Relaxed structures: Ni3Ga4 with Sn on 13 of 32 Ga sites

The cell and atoms relaxed within their starting symmetry. The learned potential PET-MAD chose the sites of any additives.

The crystal (Ga19Ni24Sn13), relaxed in r2SCAN:
56
Lattice="10.2177 -0.0139 0.1426 -3.4194 9.5973 -0.0123 -3.2831 -4.7606 8.4154" pbc="T T T"
Ni -2.435 7.251 0.014
Ga 0.048 0.065 0.111
Ga 6.841 2.443 0.126
Ga 1.664 2.456 0.057
Ga -1.749 4.868 0.05
Ga 0.051 7.082 0.101
Ni 4.283 9.554 0.134
Ni 9.341 2.342 0.152
Ni -2.488 3.649 2.026
Ni -0.937 6.001 2.044
Ga 1.591 6.043 1.998
Sn 0.088 3.511 2.099
Ni 2.615 3.679 2.146
Sn 5.198 3.735 2.11
Ga -3.389 6.035 2.096
Ga -1.678 8.384 2.056
Ni 5.948 8.37 2.142
Sn 3.251 1.132 2.15
Ga 8.535 1.112 2.163
Ni 6.067 1.162 2.168
Ni 4.113 6.058 2.171
Ga 3.349 8.378 2.158
Ga 0.036 7.234 3.967
Sn -0.046 0.15 4.077
Ni 2.469 6.991 4.082
Ni 0.966 -2.293 4.211
Sn -3.224 2.287 4.194
Ni 4.228 2.397 4.236
Ni 0.949 4.792 4.231
Sn 5.234 -0.151 4.311
Ni 2.56 -0.004 4.287
Ga 3.426 4.74 4.268
Sn -1.698 4.912 4.379
Sn 5.078 7.183 4.353
Ga 1.839 2.48 4.471
Ni -0.616 2.573 4.521
Ga 0.072 -3.549 6.345
Sn 5.037 3.688 6.323
Ni -0.751 -1.164 6.355
Ni 0.891 1.148 6.35
Ni -4.182 1.2 6.418
Ga 3.507 1.185 6.413
Ni -2.535 3.487 6.43
Sn 1.746 5.977 6.383
Ni -2.441 -3.423 6.492
Sn 1.978 -1.279 6.453
Ga -1.641 1.155 6.484
Ga 0.207 3.632 6.458
Ga -3.175 -1.01 6.593
Ni 4.586 -1.1 6.665
Ni -4.203 4.81 8.344
Ni 0.833 -2.319 8.449
Sn 1.929 2.313 8.409
Ni -0.723 2.388 8.445
Sn -1.58 4.848 8.421
Ga -0.044 0.031 8.45
